Relaxed surfaces of BiTaCa2O6 (R3)

Miller indices refer to the conventional cell with roughly a = 5.7 Å, c = 14.9 Å. A slab's termination, or an adsorbate's site, needn't be the most stable one. Unless it was free, the lattice is the bulk crystal's, which may come from another functional.

A (01-12) slab (3 Bi, 6 Ca, 18 O and 3 Ta atoms), relaxed in r2SCAN with the first 10 atoms held:
30
Lattice="5.7359 0 0 0 5.9247 0 0 0 25.8169" pbc="T T F"
O 4.035 2.615 11.636
O 4.839 5.368 11.629
Ca 2.868 0.515 11.883
Ta 0 3.558 11.936
O 1.091 2.025 12.512
O 1.546 4.74 12.56
Ca 0 0.272 13.715
Bi 2.868 3.223 13.708
O 5.088 3.872 13.849
O 3.477 0.895 14.188
O 1.996 2.011 7.23
Ca 0.17 3.269 7.667
O 1.468 5.153 7.787
Ta 2.828 0.562 8.024
O 4.519 1.602 8.247
O 4.164 4.862 8.403
Ca 2.959 3.252 9.628
Bi 5.691 5.918 9.57
O 2.353 0.953 9.762
O 0.618 3.673 10.03
O 2 2.68 15.675
O 1.058 0.02 15.834
Ca 5.733 3.667 16.035
Ta 2.972 0.807 16.095
O 3.879 5.123 16.551
O 4.402 1.961 16.663
Ca 2.801 3.427 17.742
Bi 0.281 0.333 17.904
O 2.244 1.164 17.965
O 0.78 4.26 18.128

A (0001) slab (3 Bi, 6 Ca, 18 O and 3 Ta atoms), relaxed in r2SCAN with the first 10 atoms held:
30
Lattice="5.7359 0 0 -2.868 4.9675 0 0 0 28.9352" pbc="T T F"
Ca 0 3.312 12.423
O 3.959 0.322 13.203
O 1.167 1.378 13.203
O 3.477 3.268 13.203
Ta 2.868 1.656 14.153
Bi 0 0 14.866
O 2.22 0.245 15.482
O 4.414 1.799 15.482
O 1.971 2.923 15.482
Ca 0 3.312 16.512
O 1.089 1.973 8.303
O -1.704 3.037 8.303
O 0.614 4.924 8.303
Ca 0 0 8.413
Ta 0 3.312 9.207
Bi 2.868 1.656 9.688
O -0.549 1.818 10.495
O 1.568 3.583 10.495
O -1.019 4.534 10.495
Ca 0 0 11.644
Ca 2.868 1.656 17.3
O 0.616 1.6 18.189
O -1.791 3.634 18.189
O 1.175 4.701 18.189
Ta 0 0 19.233
Bi 0 3.312 19.679
O 1.592 0.142 20.452
O 4.817 1.308 20.452
O 2.195 3.518 20.452
Ca 2.868 1.656 21.227

A (10-14) slab (4 Bi, 8 Ca, 24 O and 4 Ta atoms), relaxed in r2SCAN with the first 17 atoms held:
40
Lattice="5.7359 0 0 0 8.2464 0 0 0 26.6084" pbc="T T F"
O 0.609 0.429 11.425
O 5.088 4.214 11.395
Ta 0 2.289 11.622
Ca 0 6.355 11.7
Bi 2.868 4.044 12.036
Ca 2.868 8.175 12.025
O 4.035 1.947 12.551
O 1.971 6.053 12.76
O 1.091 2.795 13.18
O 4.414 6.955 13.429
O 3.477 4.418 14.384
O 2.22 8.204 14.354
Ta 2.868 6.279 14.582
Ca 2.868 2.098 14.659
Ca 0 3.918 14.985
Bi 0 8.034 14.996
O 1.167 5.937 15.51
O 4.426 6.986 7.611
O 2.197 0.139 8.354
O 3.258 4.636 8.529
Ta 3.019 6.528 8.742
Ca 2.863 2.33 8.788
Bi 0.111 8.202 9.021
Ca 5.562 4.29 9.213
O 1.067 6.232 9.444
O 4.795 2.11 9.718
O 3.918 6.936 10.307
O 1.463 2.933 10.352
O 4.963 1.818 15.492
O 3.946 6.772 16.115
O 1.636 2.877 16.463
O 0.547 0.079 17.167
O 4.888 3.838 17.244
Ta 5.539 1.982 17.526
Ca 5.705 5.92 17.556
Ca 2.623 7.789 17.808
O 3.947 1.318 18.217
Bi 2.593 3.597 18.279
O 1.981 5.681 18.386
O 0.874 2.343 19.008

A (01-15) slab (10 Bi, 20 Ca, 60 O and 10 Ta atoms), relaxed in r2SCAN with the first 40 atoms held:
100
Lattice="10.0451 0 0 -3.2753 10.9943 0 0 0 27.6947" pbc="T T F"
O 1.284 5.229 11.548
O -0.353 10.726 11.548
Ta 4.174 1.244 11.684
Ta 2.537 6.741 11.684
Ca 0.599 0.178 11.886
Ca -1.039 5.676 11.886
O 5.612 2.608 12.181
O 3.975 8.105 12.181
O 0.3 2.446 12.58
O -1.338 7.943 12.58
O 3.746 5.488 12.754
O 2.109 10.986 12.754
Ca 5.874 4.743 12.869
Ca 4.237 10.24 12.869
Bi 2.339 3.689 13.142
Bi 0.702 9.187 13.142
O 3.477 1.712 13.547
O 8.127 4.196 13.545
O 1.839 7.209 13.547
O 6.489 9.693 13.545
O 8.054 1.261 14.083
O 6.417 6.758 14.083
Ta -0.739 2.772 14.219
Ta -2.376 8.27 14.219
Ca 5.731 1.707 14.421
Ca 4.093 7.204 14.421
O 0.699 4.137 14.716
O -0.938 9.634 14.716
O 5.432 3.975 15.115
O 3.794 9.472 15.115
O 0.471 1.52 15.289
O -1.167 7.017 15.289
Ca 2.599 0.774 15.404
Ca 0.961 6.271 15.404
Bi 7.472 5.218 15.677
Bi 5.834 10.716 15.677
O 4.852 0.228 16.08
O 8.609 3.241 16.082
O 3.214 5.725 16.08
O 6.971 8.738 16.082
O 8.084 4.739 7.377
Bi 2.195 0.692 7.743
Bi 0.5 6.169 7.746
O 3.563 2.226 7.942
Ca 5.743 1.866 7.989
Ca 4.04 7.312 7.981
O 1.904 7.722 7.964
O 7.818 1.163 8.557
O 1.651 4.691 8.597
O 6.078 6.517 8.587
O 0.019 10.187 8.587
O 4.491 9.365 8.762
Ta 7.491 5.226 8.981
O 0.543 1.073 9.175
O 6.104 3.674 9.244
O -1.032 6.568 9.324
Ca 2.08 9.582 9.347
Ta 5.674 10.786 9.292
Ca 3.722 4.09 9.414
O 7.069 9.545 9.922
O 5.304 0.932 10.083
Ca 0.704 3.292 10.135
O 3.714 6.426 10.096
O 8.633 4.049 10.21
Ca -0.89 8.763 10.166
Bi 7.214 2.342 10.676
Bi 5.689 7.523 10.67
O 8.488 0.157 11.04
O 2.955 2.65 11.008
O 1.348 8.158 11
O 6.827 5.796 11.118
O 3.197 2.766 16.505
O 1.439 8.384 16.471
Ta 4.318 4.347 16.707
Ta 2.732 9.702 16.734
Ca 0.916 3.243 16.897
Ca -0.8 8.699 16.906
O 7.585 0.16 17.323
O 5.828 5.578 17.303
O 0.25 5.334 17.457
O -1.224 10.895 17.497
O 3.918 8.463 17.769
Ca 7.882 2.404 17.995
O 5.622 2.854 17.996
Ca 6.192 7.792 18.129
Bi 4.271 1.162 18.173
O 0.013 1.853 18.498
O -1.635 7.306 18.538
O 3.6 4.616 18.567
O 2.167 10.375 18.603
Bi 2.942 6.617 18.91
Ta 0.948 0.306 18.979
Ta -0.692 5.758 19.002
O 8.052 4.41 19.344
O 6.484 9.896 19.298
Ca 4.27 9.996 19.355
Ca 5.762 4.782 19.461
O 4.784 6.846 19.838
O 2.152 0.697 20.23
O 0.634 6.09 20.188
